Relaxed structures from a DFT study of an O vacancy in amorphous InGaZnO4 of low density (4.75 g/cm³)

They can include metastable forms and reference structures, such as a clean host or a free molecule. Learned potentials proposed many of the starting structures, and made any amorphous part.

A periodic cell (Ga24In24O95Zn24, charge +2), relaxed in r2SCAN:
167
Lattice="13.9141 0 0 0 13.9141 0 0 0 13.9141" pbc="T T T"
O 9.199 0.944 0.055
In 11.09 0.289 0.205
Zn 4.752 1.541 0.189
O 11.958 2.169 0.27
O 11.113 8.66 0.257
O 6.51 9.224 0.283
In 11.092 10.818 0.376
Zn 7.648 13.888 0.432
O 6.694 1.719 0.503
In 7.273 7.25 0.484
O 6.613 12.358 0.636
O 4.067 13.697 0.562
In 13.268 8.416 0.916
O 13.805 6.205 1.144
O 1.412 8.572 1.16
O 9.225 11.344 1.154
O 4.675 3.522 1.302
Zn 9.356 4.838 1.317
Zn 1.943 6.724 1.427
O 12.881 10.516 1.44
O 11.278 4.384 1.574
O 8.938 6.669 1.668
Ga 5.086 12.619 1.652
Zn 5.461 9.116 1.865
Zn 6.468 2.965 1.992
Zn 10.302 7.93 1.986
O 11.439 0.245 2.263
O 2.283 11.297 2.269
Zn 12.438 5.749 2.385
O 6.248 7.31 2.368
In 11.581 2.382 2.461
O 7.967 4.203 2.486
O 12.133 7.824 2.692
O 5.031 10.949 2.69
O 3.87 8.528 2.785
In 0.354 11.362 2.758
O 2.755 5.75 2.901
Ga 9.215 11.017 2.947
Zn 3.974 4.154 2.968
Zn 7.535 6.06 3.17
O 9.532 9.23 3.219
Ga 3.277 10.192 3.293
O 5.577 13.413 3.288
O 13.303 2.496 3.577
O 10.925 11.468 3.589
O 6.838 2.126 3.74
Ga 11.656 13.115 3.772
O 10.032 2.542 3.901
In 4.723 7.008 3.922
Zn 11.854 9.711 3.91
Ga 8.31 3.209 4.027
Ga 6.085 11.787 4.04
O 5.591 5.098 4.074
O 7.903 11.562 4.08
O 13.531 12.854 4.075
O 12.326 5.323 4.245
O 3.849 2.858 4.448
Ga 1.825 5.888 4.549
O 13.742 10.171 4.459
O 0.65 7.302 4.63
In 5.242 1.211 4.669
O 8.509 6.677 4.691
Zn 12.563 7.15 4.724
Ga 13.222 3.89 4.869
O 2.699 9.81 4.984
In 13.602 0.989 5.085
O 1.074 4.338 5.137
In 9.436 8.4 5.146
Ga 1.064 8.977 5.23
O 11.633 0.271 5.256
O 11.452 8.511 5.406
O 3.398 6.156 5.504
O 8.239 4.078 5.626
O 5.499 11.019 5.614
In 10.648 2.02 5.844
Zn 2.225 2.904 5.787
O 5.797 7.493 5.836
O 4.367 13.692 5.832
O 1.468 1.197 5.937
In 4.764 4.29 5.865
Zn 13.854 11.667 5.91
Zn 8.405 11.449 6.007
O 12.53 2.776 6.164
In 7.429 6.054 6.292
O 8.204 9.493 6.402
O 1.648 12.182 6.556
O 5.697 2.152 6.689
In 6.059 9.342 6.817
O 9.937 12.206 6.816
Ga 5.41 12.54 6.795
Zn 2.616 13.813 6.788
O 9.038 1.477 6.929
O 7.196 12.792 6.895
Zn 4.058 7.129 7.006
O 1.091 9.121 7.041
In 2.817 10.588 7.144
In 7.524 2.943 7.186
O 3.361 3.54 7.247
O 6.144 4.84 7.411
O 4.093 9.009 7.61
O 12.992 11.087 7.601
O 8.627 6.777 7.894
In 8.802 13.606 7.986
Ga 4.377 2.272 8.085
O 4.293 11.866 8.074
Zn 8.672 8.738 8.31
In 11.062 11.347 8.323
O 3.545 0.714 8.475
Ga 0.224 9.919 8.456
O 10.454 9.298 8.644
O 8.682 3.728 8.698
O 4.099 6.585 8.809
O 6.865 9.391 8.775
Ga 8.677 5.511 9.21
O 1.855 10.445 9.196
Zn 3.543 8.284 9.483
O 9.976 12.752 9.498
O 7.907 0.732 9.637
O 5.26 3.031 9.584
In 5.279 5.185 9.597
In 4.367 13.222 9.73
O 13.457 8.79 9.797
O 6.258 12.171 9.859
Zn 8.323 2.519 10.065
Ga 11.613 9.098 10.068
Ga 6.046 10.355 10.08
O 7.158 5.684 10.284
O 11.705 10.874 10.465
O 4.285 9.755 10.642
O 9.809 5.258 10.667
O 2.133 7.55 10.749
Ga 2.618 10.727 10.833
Ga 7.211 13.414 10.838
O 5.597 0.411 11.225
Ga 5.643 2.248 11.233
O 3.156 12.44 11.219
O 11.06 7.844 11.263
Ga 0.657 8.52 11.312
Zn 11.364 5.969 11.422
In 10.203 11.988 11.385
O 4.362 5.516 11.622
O 7.378 2.976 11.677
O 6.58 10.08 11.823
In 8.177 5.266 12.069
Ga 3.096 6.764 12.11
O 1.517 9.973 12.101
O 8.268 12.67 12.132
O 4.488 2.665 12.563
O 12.489 4.981 12.639
Ga 10.008 8.423 12.647
O 9.602 10.23 12.581
O 13.625 7.668 12.654
Ga 5.072 9.463 12.708
O 8.636 7.261 12.784
Zn 3.741 12.561 13.004
O 3.97 8.046 13.146
O 11.391 12.499 13.084
Ga 0.122 5.953 13.243
Zn 8.24 2.478 13.382
O 9.553 4.05 13.383
In 4.859 4.53 13.374
O 1.984 5.879 13.353
In 7.721 10.939 13.426
O 6.758 5.35 13.639
O 4.023 10.737 13.596
Ga 11.43 3.838 13.671
Zn 2.48 9.545 13.861

A periodic cell (Ga24In24O95Zn24, charge +2), relaxed in HSE06:
167
Lattice="13.9141 0 0 0 13.9141 0 0 0 13.9141" pbc="T T T"
In 11.098 0.304 0.183
Zn 4.762 1.546 0.206
O 11.957 2.172 0.257
O 11.114 8.67 0.25
O 6.505 9.213 0.285
In 11.094 10.818 0.367
Zn 7.657 13.897 0.448
O 6.712 1.723 0.525
In 7.275 7.251 0.488
O 6.636 12.352 0.643
O 4.089 13.69 0.572
In 13.262 8.409 0.916
O 13.776 6.189 1.117
O 1.397 8.537 1.146
O 9.23 11.302 1.155
O 4.688 3.535 1.303
Zn 9.358 4.847 1.312
Zn 1.9 6.677 1.411
O 12.887 10.512 1.418
O 11.276 4.369 1.565
O 8.944 6.68 1.663
Ga 5.118 12.629 1.664
Zn 5.484 9.123 1.892
Zn 6.477 2.975 2.01
Zn 10.304 7.952 1.987
O 11.415 0.269 2.24
O 2.264 11.268 2.276
Zn 12.428 5.743 2.384
O 6.265 7.312 2.374
In 11.592 2.388 2.455
O 7.984 4.208 2.499
O 12.137 7.809 2.682
O 5.036 10.965 2.702
In 0.343 11.356 2.746
O 3.907 8.539 2.836
O 2.717 5.734 2.901
Zn 3.956 4.162 2.966
Ga 9.228 11.021 2.951
Zn 7.563 6.072 3.172
O 9.572 9.244 3.252
Ga 3.279 10.197 3.304
O 5.605 13.418 3.297
O 13.303 2.502 3.57
O 10.935 11.49 3.574
Ga 11.675 13.131 3.734
O 6.854 2.127 3.755
O 10.049 2.537 3.907
In 4.75 7.016 3.945
Zn 11.837 9.722 3.94
Ga 8.33 3.206 4.03
Ga 6.1 11.793 4.049
O 13.544 12.879 4.007
O 5.572 5.105 4.076
O 7.914 11.558 4.083
O 12.338 5.318 4.246
O 3.868 2.857 4.45
O 13.734 10.188 4.465
Ga 1.828 5.897 4.558
In 5.256 1.222 4.677
O 8.498 6.695 4.714
Zn 12.571 7.144 4.729
O 0.657 7.312 4.66
Ga 13.23 3.889 4.875
In 13.625 0.985 5.047
O 2.684 9.839 4.99
O 1.075 4.348 5.147
O 11.668 0.267 5.231
In 9.435 8.402 5.163
Ga 1.062 8.994 5.234
O 11.443 8.496 5.41
O 3.405 6.167 5.499
O 8.236 4.085 5.618
O 5.537 11.031 5.63
In 10.676 1.991 5.835
Zn 2.226 2.908 5.789
O 5.805 7.503 5.849
O 4.394 13.704 5.832
O 1.472 1.196 5.913
In 4.769 4.291 5.86
Zn 13.862 11.652 5.933
Zn 8.396 11.455 6.027
O 12.539 2.766 6.154
In 7.427 6.055 6.303
O 8.201 9.488 6.406
O 1.646 12.186 6.566
O 5.716 2.155 6.703
In 6.054 9.345 6.826
O 9.936 12.199 6.841
Ga 5.422 12.552 6.806
Zn 2.626 13.816 6.779
O 9.072 1.484 6.934
O 7.205 12.798 6.934
Zn 4.064 7.129 7.014
O 1.077 9.151 7.042
In 7.544 2.94 7.163
O 3.376 3.54 7.236
In 2.81 10.598 7.158
O 6.14 4.845 7.392
O 4.086 9.019 7.601
O 12.984 11.097 7.625
O 8.615 6.765 7.906
In 8.832 13.614 7.989
Ga 4.386 2.281 8.087
O 4.269 11.898 8.061
Zn 8.665 8.734 8.314
In 11.066 11.358 8.344
O 3.555 0.726 8.479
Ga 0.218 9.928 8.468
O 8.652 3.716 8.699
O 10.441 9.319 8.658
O 4.119 6.592 8.819
O 6.853 9.402 8.776
Ga 8.656 5.493 9.209
O 1.846 10.453 9.201
Zn 3.534 8.284 9.484
O 10.023 12.787 9.506
O 7.92 0.709 9.633
O 5.237 3.051 9.594
In 5.27 5.186 9.613
In 4.337 13.224 9.736
O 13.445 8.793 9.796
O 6.21 12.158 9.873
Zn 8.337 2.493 10.069
Ga 11.602 9.1 10.071
Ga 6.03 10.346 10.091
O 7.147 5.674 10.291
O 11.689 10.869 10.478
O 4.267 9.758 10.636
O 9.792 5.249 10.661
O 2.12 7.539 10.748
Ga 2.606 10.729 10.839
Ga 7.193 13.398 10.816
O 5.595 0.419 11.191
Ga 5.641 2.248 11.225
O 3.137 12.443 11.227
O 11.048 7.841 11.258
Ga 0.645 8.509 11.306
Zn 11.361 5.961 11.382
In 10.201 11.996 11.384
O 4.35 5.499 11.638
O 7.375 2.967 11.665
O 6.56 10.061 11.832
In 8.179 5.282 12.067
Ga 3.076 6.743 12.106
O 1.499 9.963 12.088
O 8.253 12.629 12.088
O 4.508 2.659 12.572
O 12.476 4.967 12.614
O 13.613 7.66 12.643
Ga 10.009 8.427 12.646
O 9.596 10.229 12.579
Ga 5.058 9.451 12.721
O 8.64 7.262 12.794
Zn 3.705 12.545 13.029
O 3.951 8.034 13.124
O 11.375 12.503 13.09
Ga 0.097 5.945 13.222
O 1.952 5.858 13.329
Zn 8.242 2.47 13.362
O 9.549 4.053 13.379
In 4.882 4.516 13.37
In 7.718 10.933 13.412
O 6.757 5.368 13.622
O 4.002 10.719 13.588
Ga 11.423 3.836 13.66
Zn 2.461 9.515 13.844
O 9.206 0.914 13.882

A periodic cell (Ga24In24O95Zn24, charge +2), relaxed in r2SCAN:
167
Lattice="13.9141 0 0 0 13.9141 0 0 0 13.9141" pbc="T T T"
O 11.976 2.247 0.074
O 3.391 5.841 0.127
O 6.199 9.041 0.222
Zn 4.752 1.414 0.292
O 10.937 8.873 0.289
O 6.418 12.409 0.271
O 6.748 1.606 0.507
In 7.18 7.192 0.582
O 3.97 13.591 0.58
In 11.043 10.97 0.765
O 0.243 5.604 0.935
In 13.196 8.482 0.903
O 8.9 11.102 0.985
Zn 9.311 4.873 1.32
O 1.443 8.268 1.29
O 13.036 10.516 1.309
Zn 2.036 6.308 1.404
O 4.724 3.208 1.468
O 11.24 4.396 1.461
Ga 5.166 12.615 1.597
O 8.88 6.68 1.752
O 2.052 10.859 1.76
O 11.184 0.45 2.041
Zn 10.312 7.933 1.954
Zn 6.572 2.78 2.052
Zn 5.351 9.124 2.051
Zn 12.677 5.531 2.171
In 11.591 2.469 2.356
O 12.191 7.468 2.427
O 7.939 4.205 2.507
O 6.151 7.329 2.462
O 5.331 10.965 2.485
Ga 2.219 9.251 2.716
Ga 9.039 10.955 2.801
In 0.335 11.374 2.766
Zn 3.721 3.852 2.907
O 10.786 11.653 2.856
O 2.821 5.558 3.068
O 3.796 8.523 3.142
O 9.439 9.207 3.128
Zn 7.551 6.085 3.244
O 5.601 13.428 3.249
O 13.339 2.438 3.447
Ga 11.559 13.189 3.401
O 13.45 13.034 3.514
O 6.973 2.096 3.843
O 10.098 2.648 3.88
In 4.698 6.863 3.998
Ga 6.077 11.76 3.955
Ga 8.376 3.292 4.071
O 12.561 5.257 4.072
O 1.096 9.826 4.117
O 7.919 11.597 4.072
Zn 12.726 7.157 4.416
O 3.887 2.798 4.506
O 5.928 5.245 4.488
In 5.334 1.189 4.661
Ga 1.866 5.696 4.7
Ga 13.252 3.77 4.804
O 8.433 6.835 4.758
O 0.806 7.182 4.77
In 13.582 0.844 4.875
O 11.579 0.158 5
In 9.611 8.427 5.002
O 1.1 4.144 5.212
O 11.579 8.248 5.472
O 3.445 6.002 5.63
Ga 1.301 8.739 5.624
O 5.517 11.022 5.566
In 10.664 1.88 5.744
O 8.338 4.142 5.675
O 4.364 13.689 5.768
O 1.415 0.995 5.85
Zn 2.21 2.702 5.869
In 4.747 4.214 5.939
O 5.697 7.651 5.936
Zn 8.567 11.661 5.896
O 12.57 2.594 6.047
In 7.317 6.043 6.253
O 8.522 9.631 6.333
In 6.439 9.438 6.544
O 2.894 8.855 6.586
O 5.738 2.097 6.714
O 1.896 12.011 6.695
Ga 5.469 12.584 6.686
O 7.225 12.896 6.766
Zn 2.673 13.777 6.751
O 9.081 1.52 6.929
Zn 12.111 9.259 6.947
O 9.914 12.42 6.937
Zn 4 7.262 7.015
O 0.165 8.873 7.089
In 7.561 2.967 7.169
O 3.338 3.396 7.283
Zn 0.271 11.621 7.317
O 12.498 11.109 7.39
O 6.128 4.788 7.473
In 3.056 10.58 7.693
O 8.552 6.812 7.874
In 8.679 13.723 8.039
Ga 4.414 2.169 8.106
O 4.513 11.91 8.065
Zn 8.771 8.721 8.212
O 3.536 0.62 8.468
O 10.65 9.263 8.477
In 10.862 11.525 8.525
O 6.889 9.498 8.583
O 8.617 3.771 8.728
O 4.374 6.77 8.761
Ga 0.697 8.888 8.826
O 1.437 10.622 9.132
Ga 8.575 5.56 9.207
O 7.763 0.862 9.613
O 5.217 2.949 9.6
In 5.256 5.112 9.559
O 9.666 12.776 9.683
O 4.045 9.951 9.764
O 6.297 12.217 9.815
In 4.375 13.21 9.799
O 1.835 7.983 9.906
Ga 5.946 10.409 9.88
Zn 3.776 7.995 10.009
O 13.274 8.474 10.034
Zn 8.173 2.641 10.126
Ga 11.574 9.144 10.147
O 7.072 5.771 10.283
O 11.555 10.925 10.485
O 9.673 5.279 10.677
Ga 2.46 10.613 10.748
Ga 7.197 13.475 10.8
O 3.134 12.281 11.197
O 5.542 0.403 11.26
Ga 5.499 2.261 11.304
O 10.804 7.938 11.256
Zn 11.179 6.098 11.375
O 4.319 5.131 11.488
Ga 0.684 8.116 11.457
In 10.038 11.939 11.548
O 7.203 3.061 11.709
O 6.209 10.048 11.666
O 1.334 6.324 11.969
O 3.957 7.954 11.966
In 8.037 5.324 12.078
O 1.462 9.75 12.058
O 8.104 12.668 12.146
Ga 3.163 6.303 12.273
O 9.176 10.15 12.262
O 12.286 5.043 12.514
O 4.398 2.555 12.702
Ga 9.841 8.523 12.708
Ga 4.937 9.272 12.739
O 8.553 7.254 12.904
O 13.351 7.748 12.879
Zn 3.826 12.447 12.988
Ga 13.828 5.933 13.102
O 11.25 12.437 13.205
In 7.465 10.821 13.294
O 9.183 0.951 13.381
Zn 8.147 2.544 13.371
O 9.425 4.095 13.381
O 3.843 10.553 13.445
Ga 11.294 3.862 13.54
In 4.824 4.399 13.555
O 6.683 5.316 13.702
In 11.048 0.426 13.89
Zn 2.049 9.974 13.911
Zn 7.664 13.811 13.881

A periodic cell (Ga24In24O95Zn24, charge +2), relaxed in HSE06:
167
Lattice="13.9141 0 0 0 13.9141 0 0 0 13.9141" pbc="T T T"
O 11.986 2.246 0.049
O 3.372 5.823 0.11
O 6.188 9.033 0.218
Zn 4.76 1.427 0.286
O 10.931 8.881 0.281
O 6.465 12.4 0.313
O 6.758 1.612 0.503
In 7.171 7.192 0.576
O 3.998 13.585 0.574
In 11.044 10.969 0.754
O 0.234 5.586 0.923
In 13.189 8.479 0.909
O 8.909 11.057 0.987
Zn 9.314 4.878 1.314
O 1.434 8.266 1.297
O 13.028 10.503 1.318
Zn 2.025 6.289 1.399
O 4.727 3.221 1.461
O 11.24 4.371 1.457
Ga 5.187 12.618 1.604
O 8.872 6.687 1.737
O 2.042 10.848 1.762
Zn 10.304 7.948 1.95
O 11.221 0.462 2.023
Zn 6.575 2.784 2.049
Zn 5.352 9.127 2.052
Zn 12.669 5.526 2.167
In 11.6 2.467 2.355
O 12.189 7.46 2.416
O 7.953 4.202 2.511
O 6.152 7.327 2.458
O 5.337 10.97 2.498
Ga 2.216 9.244 2.718
Ga 9.056 10.955 2.802
In 0.336 11.362 2.761
O 10.789 11.678 2.824
Zn 3.708 3.84 2.902
O 2.805 5.545 3.068
O 3.792 8.511 3.136
Zn 7.559 6.091 3.242
O 9.474 9.219 3.156
O 5.607 13.427 3.259
O 13.338 2.442 3.448
Ga 11.584 13.195 3.378
O 13.47 13.029 3.493
O 6.974 2.091 3.84
O 10.104 2.623 3.881
In 4.709 6.874 4.005
Ga 6.096 11.765 3.957
Ga 8.386 3.276 4.062
O 12.559 5.25 4.072
O 1.101 9.824 4.118
O 7.937 11.604 4.071
Zn 12.713 7.147 4.426
O 3.906 2.801 4.509
O 5.921 5.261 4.496
In 5.342 1.196 4.667
Ga 1.867 5.704 4.699
Ga 13.253 3.772 4.81
O 8.426 6.843 4.766
O 0.805 7.185 4.78
In 13.599 0.845 4.853
O 11.609 0.159 4.979
In 9.605 8.423 5.015
O 1.095 4.158 5.217
O 11.563 8.241 5.485
O 3.449 6.01 5.618
Ga 1.292 8.743 5.631
O 5.559 11.032 5.576
In 10.681 1.859 5.737
O 8.329 4.138 5.657
O 1.421 1.002 5.827
O 4.397 13.695 5.779
Zn 2.203 2.717 5.876
In 4.752 4.222 5.936
O 5.693 7.665 5.939
Zn 8.563 11.662 5.913
O 12.57 2.589 6.039
In 7.314 6.039 6.246
O 8.513 9.62 6.336
O 2.88 8.872 6.6
In 6.442 9.436 6.551
O 5.754 2.109 6.718
O 1.884 12.028 6.738
Ga 5.487 12.583 6.703
Zn 2.683 13.78 6.73
O 7.24 12.892 6.813
O 9.105 1.522 6.928
Zn 3.994 7.265 7.013
Zn 12.109 9.257 6.958
O 9.922 12.407 6.956
In 7.577 2.966 7.149
O 0.158 8.848 7.095
O 3.351 3.399 7.272
O 12.509 11.1 7.429
Zn 0.28 11.644 7.439
O 6.128 4.797 7.458
In 3.047 10.593 7.694
O 8.534 6.803 7.876
In 8.717 13.729 8.045
Ga 4.425 2.18 8.103
O 4.508 11.908 8.065
Zn 8.764 8.712 8.217
O 3.554 0.629 8.464
O 10.64 9.268 8.494
In 10.877 11.527 8.541
O 6.87 9.508 8.584
O 8.603 3.762 8.718
O 4.362 6.77 8.763
Ga 0.686 8.869 8.827
O 1.423 10.61 9.126
Ga 8.556 5.546 9.199
O 7.781 0.841 9.613
O 5.205 2.972 9.597
In 5.247 5.124 9.557
O 9.727 12.808 9.689
O 4.026 9.96 9.778
O 6.255 12.215 9.844
In 4.354 13.216 9.798
O 1.818 7.976 9.909
Ga 5.929 10.408 9.888
Zn 3.757 7.999 10.011
O 13.265 8.473 10.04
Zn 8.192 2.62 10.12
Ga 11.565 9.141 10.157
O 7.063 5.757 10.281
O 11.541 10.916 10.501
O 9.654 5.277 10.668
Ga 2.443 10.62 10.749
Ga 7.172 13.478 10.797
O 5.529 0.426 11.229
O 3.097 12.299 11.185
Ga 5.499 2.279 11.292
Zn 11.174 6.084 11.345
O 10.808 7.933 11.269
O 4.307 5.131 11.478
Ga 0.672 8.115 11.458
In 10.032 11.947 11.547
O 7.212 3.054 11.693
O 6.207 10.042 11.671
O 1.321 6.322 11.962
O 3.952 7.945 11.97
O 1.446 9.751 12.048
In 8.032 5.337 12.073
O 8.094 12.673 12.133
Ga 3.149 6.295 12.263
O 9.17 10.158 12.258
O 12.279 5.041 12.506
O 4.409 2.569 12.696
Ga 9.831 8.529 12.704
Ga 4.933 9.267 12.734
O 8.541 7.262 12.901
O 13.362 7.745 12.899
Zn 3.769 12.443 12.993
Ga 13.821 5.925 13.096
O 11.234 12.441 13.208
Zn 8.159 2.533 13.347
In 7.468 10.826 13.291
O 9.205 0.946 13.396
O 9.428 4.101 13.375
O 3.824 10.546 13.417
Ga 11.294 3.856 13.531
In 4.816 4.407 13.548
O 6.666 5.333 13.678
In 11.071 0.431 13.878
Zn 2.041 9.953 13.911
Zn 7.684 13.816 13.898

A periodic cell (Ga24In24O95Zn24, charge +2), relaxed in r2SCAN:
167
Lattice="13.9141 0 0 0 13.9141 0 0 0 13.9141" pbc="T T T"
In 11.075 0.317 0.045
Zn 7.744 13.769 0.128
O 11.987 2.15 0.182
O 11.034 8.699 0.201
O 6.347 9.107 0.239
O 3.66 5.941 0.319
Zn 2.305 9.888 0.324
In 11.091 10.824 0.262
Zn 4.815 1.448 0.381
O 6.835 1.567 0.549
O 6.659 12.287 0.536
In 7.277 7.193 0.566
O 4.081 13.594 0.569
In 13.289 8.467 0.824
O 1.452 8.296 0.921
O 0.354 5.647 0.968
O 12.985 10.552 1.117
O 9.263 11.369 1.097
Zn 9.405 4.83 1.345
O 11.34 4.351 1.505
Zn 2.157 6.525 1.451
O 4.841 3.193 1.571
Ga 5.207 12.621 1.616
O 8.953 6.64 1.715
Zn 10.387 7.882 1.926
Zn 5.44 9.097 1.968
O 11.122 0.331 2.135
Zn 6.679 2.719 2.109
O 2.148 10.967 2.098
Zn 12.787 5.517 2.185
In 11.636 2.395 2.406
O 6.245 7.328 2.446
O 12.253 7.465 2.351
O 8.05 4.135 2.542
O 5.006 10.999 2.676
In 0.218 11.298 2.697
Ga 9.298 10.993 2.887
Zn 4.051 4.106 3.048
O 2.885 5.728 3.121
O 3.901 8.625 3.082
O 9.495 9.187 3.064
Zn 7.5 5.971 3.204
O 5.693 13.454 3.232
Ga 3.278 10.313 3.396
O 13.388 2.47 3.493
O 13.518 13.09 3.47
Ga 11.639 13.209 3.559
O 10.931 11.529 3.673
O 7.072 2.033 3.901
O 10.193 2.616 3.961
In 4.716 6.95 4.007
O 7.931 11.486 4.015
Ga 6.142 11.828 3.995
Ga 8.469 3.237 4.118
O 12.602 5.341 4.096
O 5.659 5.074 4.161
O 13.615 9.943 4.193
Zn 12.697 7.296 4.307
O 3.913 2.837 4.566
In 5.364 1.265 4.706
Ga 1.86 5.886 4.706
O 8.528 6.617 4.685
O 0.776 7.378 4.656
Ga 13.306 3.855 4.824
In 13.715 0.877 4.892
In 9.394 8.391 4.945
O 2.45 10.341 5.046
Zn 11.954 10.533 5.044
O 11.742 0.206 5.146
O 1.155 4.275 5.209
Ga 1.01 9.131 5.196
O 11.444 8.373 5.397
O 5.463 11.049 5.53
O 8.302 4.11 5.699
O 3.428 6.148 5.693
O 4.363 13.724 5.703
Zn 2.252 2.797 5.843
O 1.518 1.013 5.937
In 10.789 1.917 5.855
O 5.846 7.432 5.874
In 4.733 4.337 5.956
Zn 8.363 11.449 5.954
O 12.671 2.691 6.101
In 7.451 6.027 6.316
O 8.221 9.474 6.288
In 6.091 9.347 6.672
O 9.821 12.311 6.749
Ga 5.308 12.531 6.719
O 5.764 2.058 6.803
Zn 2.851 0.091 6.906
O 9.11 1.494 6.896
O 12.361 10.678 6.893
O 7.09 12.739 6.891
O 1.16 9.066 7.032
In 7.574 2.932 7.205
Zn 4.08 7.173 7.171
Zn 11.881 8.777 7.218
O 3.369 3.483 7.306
In 2.739 10.49 7.303
O 4.171 9.079 7.411
O 6.147 4.818 7.473
O 3.772 12.236 7.787
O 8.654 6.742 7.912
In 8.705 13.649 7.932
Ga 4.47 2.32 8.178
Zn 8.536 8.692 8.245
In 11.022 11.473 8.226
O 10.314 9.314 8.472
O 3.505 0.843 8.608
O 6.821 9.482 8.683
O 8.655 3.692 8.773
Ga 0.62 9.094 8.798
O 12.843 8.425 8.895
O 4.143 6.636 8.973
O 1.486 10.74 9.125
Ga 8.687 5.487 9.245
O 9.993 12.859 9.429
O 7.773 0.722 9.559
O 5.304 3.019 9.68
In 5.325 5.167 9.693
O 6.016 12.212 9.674
In 4.157 13.238 9.805
Zn 3.642 8.134 9.968
O 1.597 8.161 10.049
Ga 11.468 9.094 9.95
Ga 5.889 10.38 9.966
Zn 8.18 2.49 10.116
O 4.06 10.034 10.148
O 7.194 5.753 10.316
O 11.631 10.861 10.301
O 9.799 5.237 10.707
Ga 7.038 13.395 10.714
Ga 2.393 10.715 10.762
O 5.484 0.399 11.237
O 10.947 7.879 11.179
In 10.131 12.017 11.291
O 2.968 12.417 11.278
Ga 5.537 2.259 11.368
Zn 11.348 6.024 11.37
O 7.292 2.98 11.728
O 4.549 5.154 11.677
O 6.36 10.123 11.737
Ga 1.069 8.169 11.82
O 8.109 12.548 11.931
O 4.013 8.043 12.019
In 8.151 5.254 12.104
O 1.603 6.355 12.166
O 1.594 9.894 12.236
Ga 3.433 6.357 12.458
O 9.519 10.23 12.461
O 12.424 4.975 12.554
Ga 9.945 8.424 12.616
O 13.402 7.696 12.72
Ga 5.007 9.388 12.748
O 4.477 2.573 12.787
O 8.568 7.28 12.807
O 11.354 12.492 12.95
Zn 3.701 12.473 13.013
Ga 0.052 5.918 13.125
In 7.654 10.853 13.296
O 9.219 0.819 13.377
Zn 8.25 2.467 13.376
O 9.539 4.017 13.403
Ga 11.413 3.808 13.596
In 4.97 4.388 13.701
O 3.999 10.639 13.659
O 6.865 5.261 13.773
